Relaxed structures from a DFT study of SiMe4 adsorbed on AlN(0001), with NH2 on three in four of the top Al atoms and NH3 on the rest

They can include metastable forms and reference structures, such as a clean host or a free molecule. Learned potentials proposed many of the starting structures, and made any amorphous part.

A slab (Al48C4H48N60Si), relaxed in r2SCAN+rVV10 with the first 57 atoms held:
161
Lattice="10.7517 0 0 -5.3759 9.3113 0 0 0 33" pbc="T T F"
H 1.787 0.009 5
H -0.886 1.552 5
H 1.786 3.095 5
H 7.163 3.113 5
H 4.49 4.656 5
H 1.787 6.216 5
H 7.163 6.199 5
H -0.885 7.759 5
H 1.787 9.303 5
N 7.169 0.002 6.022
N 4.48 1.552 6.023
N 9.854 1.552 6.022
N 1.793 3.106 6.022
N 7.169 3.103 6.022
N -0.896 4.656 6.023
N 4.478 4.656 6.022
N -3.583 6.209 6.023
N 1.793 6.206 6.022
N -0.897 7.76 6.023
N 4.48 7.759 6.023
N -3.583 9.31 6.023
Al 3.621 0.063 6.587
Al 0.896 1.552 6.617
Al 6.199 1.552 6.587
Al 3.62 3.041 6.587
Al -1.755 3.167 6.587
Al 0.823 4.656 6.587
Al 6.272 4.656 6.617
Al -1.755 6.144 6.587
Al 3.62 6.271 6.587
Al 0.896 7.76 6.617
Al 6.199 7.759 6.587
Al 3.621 9.248 6.587
N 3.584 0 8.482
N 8.96 0 8.482
N 0.896 1.552 8.482
N 6.272 1.552 8.482
N -1.792 3.104 8.482
N 3.584 3.104 8.482
N 0.896 4.656 8.482
N 6.272 4.656 8.482
N -1.792 6.207 8.482
N 3.584 6.207 8.482
N -4.48 7.759 8.482
N 0.896 7.759 8.482
Al 1.792 0 9.07
Al 7.168 0 9.07
Al -0.896 1.552 9.07
Al 4.48 1.552 9.07
Al 1.792 3.104 9.07
Al 7.168 3.104 9.07
Al -0.896 4.656 9.07
Al 4.48 4.656 9.07
Al -3.584 6.207 9.07
Al 1.792 6.207 9.07
Al -0.896 7.759 9.07
Al 4.48 7.759 9.07
N 1.791 0.007 10.946
N 7.163 6.203 10.945
N -0.889 7.757 10.946
N -0.892 1.549 10.951
N 4.48 1.554 10.958
N 1.787 3.103 10.951
N 7.169 3.108 10.951
N -0.894 4.654 10.958
N 4.483 4.651 10.951
N 1.794 6.213 10.951
N 4.478 7.759 10.958
N 1.787 9.31 10.952
Al 8.953 0.004 11.567
Al 0.895 1.553 11.583
Al 6.277 1.555 11.567
Al 3.576 3.106 11.567
Al 8.961 3.097 11.566
Al 0.904 4.661 11.567
Al 6.271 4.654 11.581
Al -1.797 6.212 11.553
Al 3.585 6.199 11.566
Al -4.473 7.763 11.552
Al 0.898 7.759 11.583
Al -1.793 9.304 11.554
N -1.782 3.096 13.45
N -1.804 6.212 13.427
N -4.47 7.768 13.427
N -1.79 9.298 13.429
N 0.896 1.554 13.462
N 6.274 1.563 13.451
N 3.565 3.099 13.452
N 0.904 4.675 13.452
N 6.271 4.654 13.459
N 3.597 6.193 13.451
N 0.898 7.759 13.462
N 3.571 9.309 13.451
Al 4.474 1.544 13.971
Al -0.898 4.665 13.967
Al 4.488 7.759 13.967
Al 1.801 0.004 14.065
Al 7.154 0.005 14.09
Al 9.858 1.539 14.09
Al 1.769 3.11 14.087
Al 7.179 3.112 14.085
Al 4.486 4.632 14.082
Al 1.81 6.225 14.086
Al 7.16 6.214 14.059
Al -0.897 7.749 14.065
N 1.873 0.099 15.926
N 7.005 0.054 15.934
N 9.887 1.386 15.934
N 4.418 1.464 15.902
N 1.583 3.163 15.929
N 7.296 3.218 15.93
N 4.533 4.445 15.925
N -0.939 4.745 15.896
N 7.036 6.225 15.921
N 1.949 6.361 15.929
N -0.853 7.634 15.926
N 4.581 7.755 15.896
H 1.023 0.562 16.243
H 5.206 0.884 16.216
H 3.515 1.02 16.175
H -1.837 4.35 16.2
H 7.059 5.253 16.227
H -0.874 5.747 16.176
H 5.417 7.193 16.164
H -0.029 8.141 16.244
H 4.694 8.727 16.21
H 4.508 2.413 16.274
H -0.166 4.188 16.27
H 3.713 7.361 16.27
H 7.174 0.914 16.432
H 9.054 1.1 16.426
H 7.951 2.632 16.426
H 1.786 4.031 16.404
H 3.675 4.192 16.394
H 2.595 5.749 16.406
H -2.934 6.65 16.405
H -1.62 8.092 16.403
H -3.52 8.518 16.407
H -0.356 2.077 16.469
H 1.888 2.392 16.508
H 6.436 3.311 16.455
H 5.038 5.108 16.498
H 1.125 6.482 16.503
H 1.972 8.574 16.464
H 5.156 3.442 18.349
H 8.06 4.488 18.292
H 5.813 6.516 18.335
C 5.243 3.42 19.439
C 8.08 4.547 19.383
C 5.694 6.447 19.42
H 5.636 2.44 19.723
H -2.005 5.368 19.66
H 4.636 6.582 19.659
H 8.52 3.619 19.759
H 4.233 3.503 19.85
H 6.243 7.285 19.859
Si 6.348 4.808 20.046
C 6.376 4.808 21.919
H 6.741 3.856 22.311
H 5.378 4.974 22.33
H 7.027 5.596 22.304

A slab (Al48C4H48N60Si), relaxed in r2SCAN+rVV10 with the first 57 atoms held:
161
Lattice="10.7517 0 0 -5.3759 9.3113 0 0 0 33" pbc="T T F"
H 1.787 0.009 5
H -0.886 1.552 5
H 1.786 3.095 5
H 7.163 3.113 5
H 4.49 4.656 5
H 1.787 6.216 5
H 7.163 6.199 5
H -0.885 7.759 5
H 1.787 9.303 5
N 7.169 0.002 6.022
N 4.48 1.552 6.023
N 9.854 1.552 6.022
N 1.793 3.106 6.022
N 7.169 3.103 6.022
N -0.896 4.656 6.023
N 4.478 4.656 6.022
N -3.583 6.209 6.023
N 1.793 6.206 6.022
N -0.897 7.76 6.023
N 4.48 7.759 6.023
N -3.583 9.31 6.023
Al 3.621 0.063 6.587
Al 0.896 1.552 6.617
Al 6.199 1.552 6.587
Al 3.62 3.041 6.587
Al -1.755 3.167 6.587
Al 0.823 4.656 6.587
Al 6.272 4.656 6.617
Al -1.755 6.144 6.587
Al 3.62 6.271 6.587
Al 0.896 7.76 6.617
Al 6.199 7.759 6.587
Al 3.621 9.248 6.587
N 3.584 0 8.482
N 8.96 0 8.482
N 0.896 1.552 8.482
N 6.272 1.552 8.482
N -1.792 3.104 8.482
N 3.584 3.104 8.482
N 0.896 4.656 8.482
N 6.272 4.656 8.482
N -1.792 6.207 8.482
N 3.584 6.207 8.482
N -4.48 7.759 8.482
N 0.896 7.759 8.482
Al 1.792 0 9.07
Al 7.168 0 9.07
Al -0.896 1.552 9.07
Al 4.48 1.552 9.07
Al 1.792 3.104 9.07
Al 7.168 3.104 9.07
Al -0.896 4.656 9.07
Al 4.48 4.656 9.07
Al -3.584 6.207 9.07
Al 1.792 6.207 9.07
Al -0.896 7.759 9.07
Al 4.48 7.759 9.07
N 1.79 0.007 10.945
N 7.162 6.203 10.945
N -0.889 7.757 10.945
N -0.893 1.549 10.951
N 4.481 1.554 10.958
N 1.787 3.103 10.951
N 7.169 3.108 10.951
N -0.894 4.654 10.958
N 4.483 4.652 10.951
N 1.794 6.212 10.951
N 4.477 7.759 10.958
N 1.787 9.31 10.951
Al 8.953 0.004 11.567
Al 0.895 1.554 11.582
Al 6.278 1.556 11.567
Al 3.576 3.107 11.567
Al 8.96 3.096 11.567
Al 0.903 4.661 11.567
Al 6.27 4.654 11.582
Al -1.797 6.211 11.552
Al 3.585 6.199 11.567
Al -4.474 7.762 11.552
Al 0.898 7.759 11.582
Al -1.792 9.305 11.552
N -1.804 6.212 13.426
N -4.471 7.767 13.426
N -1.79 9.299 13.427
N 0.895 1.554 13.461
N 6.275 1.564 13.452
N -1.784 3.095 13.451
N 3.565 3.1 13.453
N 0.902 4.674 13.453
N 6.27 4.654 13.461
N 3.597 6.193 13.453
N 0.898 7.758 13.461
N 3.572 9.308 13.451
Al 4.474 1.545 13.969
Al -0.899 4.663 13.968
Al 4.488 7.758 13.967
Al 1.8 0.004 14.06
Al 7.154 0.005 14.09
Al 9.858 1.538 14.09
Al 1.768 3.11 14.087
Al 7.178 3.113 14.091
Al 4.486 4.632 14.087
Al 1.809 6.224 14.087
Al 7.16 6.212 14.059
Al -0.897 7.75 14.06
N 1.875 0.091 15.921
N 7.003 0.055 15.934
N 9.89 1.382 15.934
N 4.421 1.467 15.9
N 1.582 3.162 15.93
N 7.297 3.219 15.934
N 4.534 4.444 15.93
N -0.939 4.749 15.898
N 7.046 6.234 15.92
N 1.947 6.359 15.93
N -0.859 7.641 15.922
N 4.581 7.751 15.897
H 1.03 0.56 16.244
H 5.206 0.883 16.213
H 3.517 1.026 16.17
H -1.838 4.361 16.213
H 7.063 5.268 16.244
H -0.869 5.753 16.168
H 5.416 7.188 16.166
H -0.03 8.138 16.245
H 4.695 8.723 16.212
H 4.515 2.415 16.273
H -0.165 4.193 16.272
H 3.714 7.357 16.271
H 7.175 0.919 16.426
H 9.056 1.099 16.426
H 7.96 2.639 16.427
H 1.785 4.032 16.401
H 3.678 4.185 16.4
H 2.599 5.749 16.401
H -2.909 6.656 16.384
H -1.622 8.12 16.385
H -3.535 8.501 16.384
H -0.353 2.075 16.467
H 1.888 2.394 16.512
H 6.443 3.313 16.467
H 5.045 5.094 16.513
H 1.129 6.479 16.512
H 1.973 8.579 16.468
H 3.105 0.154 18.35
H -1.445 6.465 18.319
H 6.279 7.245 18.306
C 3.219 0.064 19.433
C -1.596 6.368 19.398
C 6.27 7.385 19.39
H -1.989 5.368 19.596
H 5.597 8.214 19.621
H 4.271 0.228 19.678
H 5.846 6.479 19.831
H 2.641 0.873 19.889
H -0.612 6.44 19.871
Si -2.75 7.701 20.033
C -2.765 7.676 21.906
H -3.075 6.699 22.287
H -1.774 7.89 22.314
H -3.456 8.421 22.308

A slab (Al48C4H48N60Si), relaxed in r2SCAN+rVV10 with the first 57 atoms held:
161
Lattice="10.7517 0 0 -5.3759 9.3113 0 0 0 33" pbc="T T F"
H 1.787 0.009 5
H -0.886 1.552 5
H 1.786 3.095 5
H 7.163 3.113 5
H 4.49 4.656 5
H 1.787 6.216 5
H 7.163 6.199 5
H -0.885 7.759 5
H 1.787 9.303 5
N 7.169 0.002 6.022
N 4.48 1.552 6.023
N 9.854 1.552 6.022
N 1.793 3.106 6.022
N 7.169 3.103 6.022
N -0.896 4.656 6.023
N 4.478 4.656 6.022
N -3.583 6.209 6.023
N 1.793 6.206 6.022
N -0.897 7.76 6.023
N 4.48 7.759 6.023
N -3.583 9.31 6.023
Al 3.621 0.063 6.587
Al 0.896 1.552 6.617
Al 6.199 1.552 6.587
Al 3.62 3.041 6.587
Al -1.755 3.167 6.587
Al 0.823 4.656 6.587
Al 6.272 4.656 6.617
Al -1.755 6.144 6.587
Al 3.62 6.271 6.587
Al 0.896 7.76 6.617
Al 6.199 7.759 6.587
Al 3.621 9.248 6.587
N 3.584 0 8.482
N 8.96 0 8.482
N 0.896 1.552 8.482
N 6.272 1.552 8.482
N -1.792 3.104 8.482
N 3.584 3.104 8.482
N 0.896 4.656 8.482
N 6.272 4.656 8.482
N -1.792 6.207 8.482
N 3.584 6.207 8.482
N -4.48 7.759 8.482
N 0.896 7.759 8.482
Al 1.792 0 9.07
Al 7.168 0 9.07
Al -0.896 1.552 9.07
Al 4.48 1.552 9.07
Al 1.792 3.104 9.07
Al 7.168 3.104 9.07
Al -0.896 4.656 9.07
Al 4.48 4.656 9.07
Al -3.584 6.207 9.07
Al 1.792 6.207 9.07
Al -0.896 7.759 9.07
Al 4.48 7.759 9.07
N 1.789 0.005 10.947
N 1.788 3.1 10.948
N 4.486 4.654 10.948
N 1.79 6.213 10.948
N 7.164 6.202 10.947
N -0.89 7.759 10.947
N -0.894 1.55 10.954
N 4.482 1.553 10.957
N 7.168 3.106 10.954
N -0.896 4.654 10.957
N 4.478 7.76 10.957
N 1.789 9.31 10.954
Al 8.955 0.003 11.57
Al 0.894 1.553 11.581
Al 6.277 1.554 11.571
Al 3.579 3.108 11.558
Al 8.959 3.099 11.57
Al 0.902 4.658 11.559
Al 6.272 4.654 11.584
Al -1.795 6.213 11.556
Al 3.582 6.2 11.559
Al -4.475 7.759 11.555
Al 0.897 7.76 11.584
Al -1.794 9.306 11.555
N 3.573 3.107 13.437
N 0.903 4.663 13.437
N -1.795 6.215 13.431
N 3.585 6.195 13.438
N -4.474 7.758 13.43
N -1.796 9.306 13.43
N 0.893 1.553 13.461
N 6.273 1.559 13.461
N -1.786 3.101 13.459
N 6.272 4.652 13.464
N 0.899 7.761 13.464
N 3.577 9.306 13.459
Al 4.468 1.55 13.974
Al -0.893 4.668 13.975
Al 4.487 7.748 13.975
Al 7.157 0.002 14.093
Al 9.859 1.542 14.087
Al 1.782 3.107 14.069
Al 7.176 3.112 14.093
Al 4.482 4.645 14.074
Al -3.584 6.21 14.071
Al 1.798 6.214 14.074
Al -0.899 7.76 14.071
Al -3.582 9.308 14.066
N 7.029 0.044 15.94
N 1.818 0.058 15.926
N 9.885 1.408 15.933
N 4.373 1.559 15.91
N 1.676 3.135 15.93
N 7.276 3.204 15.94
N 4.506 4.534 15.935
N -0.837 4.749 15.911
N 7.103 6.211 15.931
N 1.879 6.286 15.935
N -0.867 7.707 15.931
N 4.519 7.657 15.91
H 0.926 0.467 16.21
H 3.484 1.095 16.181
H 4.393 2.544 16.227
H 0.007 4.24 16.223
H 7.191 5.239 16.232
H -0.795 5.749 16.189
H 5.366 7.125 16.192
H 3.656 7.179 16.223
H -0.068 8.266 16.232
H 5.157 1.033 16.299
H 1.642 2.197 16.315
H -1.681 4.328 16.302
H 5.328 4.978 16.33
H 1.089 6.783 16.332
H 4.572 8.599 16.297
H 7.149 0.935 16.399
H 9.049 1.067 16.387
H 7.984 2.652 16.404
H 2.484 3.546 16.386
H 3.739 5.025 16.383
H 1.833 5.378 16.385
H -2.872 6.672 16.389
H -1.653 8.15 16.392
H -3.551 8.469 16.393
H -0.435 2.109 16.52
H 6.45 3.246 16.523
H 2.03 8.623 16.527
H 10.605 0.142 18.256
H 0.428 3.272 18.276
H 2.665 1.206 18.384
C 10.583 0.133 19.348
C 0.18 3.173 19.337
H -0.905 3.247 19.446
C 2.623 1.349 19.467
H 9.537 0.197 19.662
H 3.232 2.222 19.718
H 5.597 8.479 19.681
H 3.086 0.474 19.931
H 0.622 4.031 19.85
Si 0.846 1.558 20.019
C 0.747 1.577 21.889
H -0.28 1.724 22.23
H 1.106 0.637 22.314
H 1.353 2.383 22.31

A slab (Al48C4H48N60Si), relaxed in r2SCAN+rVV10 with the first 57 atoms held:
161
Lattice="10.7517 0 0 -5.3759 9.3113 0 0 0 33" pbc="T T F"
H 1.787 0.009 5
H -0.886 1.552 5
H 1.786 3.095 5
H 7.163 3.113 5
H 4.49 4.656 5
H 1.787 6.216 5
H 7.163 6.199 5
H -0.885 7.759 5
H 1.787 9.303 5
N 7.169 0.002 6.022
N 4.48 1.552 6.023
N 9.854 1.552 6.022
N 1.793 3.106 6.022
N 7.169 3.103 6.022
N -0.896 4.656 6.023
N 4.478 4.656 6.022
N -3.583 6.209 6.023
N 1.793 6.206 6.022
N -0.897 7.76 6.023
N 4.48 7.759 6.023
N -3.583 9.31 6.023
Al 3.621 0.063 6.587
Al 0.896 1.552 6.617
Al 6.199 1.552 6.587
Al 3.62 3.041 6.587
Al -1.755 3.167 6.587
Al 0.823 4.656 6.587
Al 6.272 4.656 6.617
Al -1.755 6.144 6.587
Al 3.62 6.271 6.587
Al 0.896 7.76 6.617
Al 6.199 7.759 6.587
Al 3.621 9.248 6.587
N 3.584 0 8.482
N 8.96 0 8.482
N 0.896 1.552 8.482
N 6.272 1.552 8.482
N -1.792 3.104 8.482
N 3.584 3.104 8.482
N 0.896 4.656 8.482
N 6.272 4.656 8.482
N -1.792 6.207 8.482
N 3.584 6.207 8.482
N -4.48 7.759 8.482
N 0.896 7.759 8.482
Al 1.792 0 9.07
Al 7.168 0 9.07
Al -0.896 1.552 9.07
Al 4.48 1.552 9.07
Al 1.792 3.104 9.07
Al 7.168 3.104 9.07
Al -0.896 4.656 9.07
Al 4.48 4.656 9.07
Al -3.584 6.207 9.07
Al 1.792 6.207 9.07
Al -0.896 7.759 9.07
Al 4.48 7.759 9.07
N 1.792 0.007 10.945
N 7.163 6.203 10.946
N -0.889 7.757 10.945
N -0.892 1.549 10.951
N 4.481 1.554 10.958
N 1.788 3.103 10.951
N 7.169 3.109 10.952
N -0.894 4.655 10.958
N 4.484 4.652 10.951
N 1.795 6.213 10.951
N 4.479 7.759 10.958
N 1.788 9.31 10.951
Al 8.954 0.003 11.567
Al 0.896 1.553 11.582
Al 6.279 1.556 11.567
Al 3.577 3.107 11.567
Al 8.961 3.096 11.566
Al 0.904 4.662 11.565
Al 6.271 4.655 11.584
Al -1.798 6.212 11.552
Al 3.587 6.199 11.567
Al -4.472 7.763 11.554
Al 0.899 7.76 11.581
Al -1.792 9.305 11.553
N -1.782 3.095 13.45
N 0.905 4.675 13.449
N -1.803 6.213 13.426
N -4.468 7.769 13.429
N -1.788 9.3 13.428
N 0.896 1.553 13.46
N 6.277 1.564 13.452
N 3.567 3.099 13.452
N 6.271 4.655 13.463
N 3.6 6.193 13.452
N 0.899 7.76 13.46
N 3.573 9.307 13.451
Al 4.476 1.545 13.971
Al -0.897 4.665 13.962
Al 4.491 7.759 13.971
Al 1.803 0.005 14.065
Al 7.156 0.005 14.089
Al 9.858 1.537 14.088
Al 1.77 3.109 14.08
Al 7.181 3.114 14.089
Al 4.487 4.632 14.088
Al 1.812 6.226 14.083
Al 7.161 6.214 14.066
Al -0.895 7.75 14.06
N 1.883 0.106 15.925
N 7.008 0.06 15.934
N 9.901 1.39 15.931
N 4.426 1.472 15.903
N 1.579 3.171 15.923
N 7.302 3.223 15.933
N 4.537 4.448 15.932
N -0.931 4.755 15.891
N 7.04 6.232 15.927
N 1.951 6.367 15.923
N -0.843 7.639 15.922
N 4.587 7.758 15.902
H 1.033 0.569 16.244
H 5.215 0.892 16.215
H 3.522 1.029 16.176
H -1.831 4.371 16.205
H 7.075 5.266 16.248
H -0.855 5.761 16.157
H 5.421 7.195 16.176
H -0.019 8.151 16.234
H 4.699 8.733 16.208
H 4.519 2.424 16.268
H -0.156 4.194 16.257
H 3.718 7.367 16.273
H 7.19 0.925 16.419
H -0.315 2.076 16.447
H 7.961 2.641 16.428
H 1.808 4.048 16.369
H 3.686 4.205 16.418
H 2.603 5.768 16.411
H -2.94 6.676 16.41
H -1.608 8.098 16.401
H -3.508 8.527 16.409
H 9.079 1.124 16.452
H 1.903 2.412 16.508
H 6.447 3.32 16.466
H 5.063 5.099 16.5
H 1.135 6.51 16.503
H 1.987 8.587 16.466
H -1.308 3.192 18.233
H 1.269 4.938 18.277
H -1.404 6.37 18.343
C -1.261 3.171 19.324
C 1.259 4.899 19.369
C -1.49 6.229 19.423
H -0.68 2.291 19.611
H 8.47 3.033 19.692
H 1.873 4.049 19.676
H 1.739 5.81 19.734
H -2.551 6.123 19.663
H -1.133 7.147 19.897
Si -0.501 4.747 19.997
C -0.489 4.677 21.868
H 0.08 3.817 22.23
H -1.502 4.595 22.269
H -0.037 5.575 22.295
